Relaxed structures from a DFT study of CH2NH2 adsorbed on Rh(111)

They can include metastable forms and reference structures, such as a clean host or a free molecule. Learned potentials proposed many of the starting structures, and made any amorphous part.

A slab (CH4NRh64), relaxed in rev-vdW-DF2 with the first 32 atoms held:
70
Lattice="10.7803 0 0 -5.3901 9.336 0 0 0 22.5" pbc="T T F"
Rh 0 1.556 6
Rh 2.695 1.556 6
Rh 5.39 1.556 6
Rh 8.085 1.556 6
Rh -1.347 3.89 6
Rh 1.347 3.89 6
Rh 4.043 3.89 6
Rh 6.738 3.89 6
Rh -2.695 6.224 6
Rh 0 6.224 6
Rh 2.695 6.224 6
Rh 5.39 6.224 6
Rh -4.043 8.558 6
Rh -1.348 8.558 6
Rh 1.348 8.558 6
Rh 4.043 8.558 6
Rh 1.347 0.778 8.2
Rh 4.043 0.778 8.2
Rh 6.738 0.778 8.2
Rh 9.433 0.778 8.2
Rh 0 3.112 8.2
Rh 2.695 3.112 8.2
Rh 5.39 3.112 8.2
Rh 8.085 3.112 8.2
Rh -1.347 5.446 8.2
Rh 1.347 5.446 8.2
Rh 4.043 5.446 8.2
Rh 6.738 5.446 8.2
Rh -2.695 7.78 8.2
Rh 0 7.78 8.2
Rh 2.695 7.78 8.2
Rh 5.39 7.78 8.2
Rh 2.694 0.004 10.359
Rh 5.383 0.016 10.378
Rh 8.075 0.006 10.366
Rh 10.772 0.004 10.365
Rh 1.346 2.34 10.363
Rh 4.039 2.333 10.374
Rh 6.717 2.332 10.376
Rh 9.421 2.339 10.367
Rh 0.001 4.674 10.363
Rh 2.706 4.66 10.396
Rh 5.378 4.662 10.379
Rh 8.075 4.67 10.361
Rh -1.347 7.011 10.366
Rh 1.344 7.008 10.372
Rh 4.036 7.002 10.366
Rh 6.73 7.003 10.363
Rh 2.651 1.543 12.513
Rh -0.016 1.562 12.53
Rh 8.085 1.56 12.534
Rh -1.351 3.901 12.529
Rh 1.321 3.898 12.533
Rh 6.767 3.913 12.512
Rh -2.697 6.237 12.533
Rh -0.007 6.233 12.534
Rh 2.682 6.244 12.535
Rh 5.387 6.242 12.528
Rh -4.053 8.558 12.53
Rh -1.359 8.566 12.528
Rh 1.338 8.573 12.535
Rh 4.034 8.565 12.532
Rh 4.039 3.889 12.623
Rh 5.374 1.582 12.667
C 5.058 2.141 14.649
N 4.31 3.412 14.665
H 4.475 1.343 15.127
H 6.04 2.266 15.122
H 3.38 3.332 15.088
H 4.825 4.183 15.101

A slab (CH4NRh64), relaxed in rev-vdW-DF2 with the first 32 atoms held:
70
Lattice="10.7803 0 0 -5.3901 9.336 0 0 0 22.5" pbc="T T F"
Rh 0 1.556 6
Rh 2.695 1.556 6
Rh 5.39 1.556 6
Rh 8.085 1.556 6
Rh -1.347 3.89 6
Rh 1.347 3.89 6
Rh 4.043 3.89 6
Rh 6.738 3.89 6
Rh -2.695 6.224 6
Rh 0 6.224 6
Rh 2.695 6.224 6
Rh 5.39 6.224 6
Rh -4.043 8.558 6
Rh -1.348 8.558 6
Rh 1.348 8.558 6
Rh 4.043 8.558 6
Rh 1.347 0.778 8.2
Rh 4.043 0.778 8.2
Rh 6.738 0.778 8.2
Rh 9.433 0.778 8.2
Rh 0 3.112 8.2
Rh 2.695 3.112 8.2
Rh 5.39 3.112 8.2
Rh 8.085 3.112 8.2
Rh -1.347 5.446 8.2
Rh 1.347 5.446 8.2
Rh 4.043 5.446 8.2
Rh 6.738 5.446 8.2
Rh -2.695 7.78 8.2
Rh 0 7.78 8.2
Rh 2.695 7.78 8.2
Rh 5.39 7.78 8.2
Rh 0 0.007 10.366
Rh 2.692 0.016 10.379
Rh 5.381 0.004 10.36
Rh 8.082 0.004 10.364
Rh -1.348 2.339 10.367
Rh 1.357 2.333 10.377
Rh 4.036 2.332 10.373
Rh 6.728 2.341 10.364
Rh 0 4.668 10.36
Rh 2.697 4.662 10.377
Rh 5.367 4.66 10.397
Rh 8.073 4.676 10.364
Rh -1.359 7.011 10.366
Rh 1.343 7.002 10.364
Rh 4.037 7.002 10.366
Rh 6.73 7.009 10.369
Rh 5.416 1.539 12.516
Rh -0.018 1.562 12.534
Rh 8.082 1.563 12.531
Rh -1.365 3.903 12.529
Rh 1.296 3.917 12.514
Rh 6.743 3.898 12.532
Rh -2.706 6.234 12.534
Rh -0.018 6.238 12.53
Rh 2.68 6.246 12.53
Rh 5.384 6.24 12.534
Rh -4.051 8.574 12.534
Rh -1.354 8.564 12.531
Rh 1.341 8.56 12.528
Rh 4.035 8.564 12.531
Rh 4.032 3.888 12.62
Rh 2.694 1.583 12.663
C 2.987 2.144 14.647
N 3.721 3.423 14.661
H 3.578 1.354 15.128
H 2.002 2.258 15.118
H 4.643 3.359 15.104
H 3.189 4.192 15.079
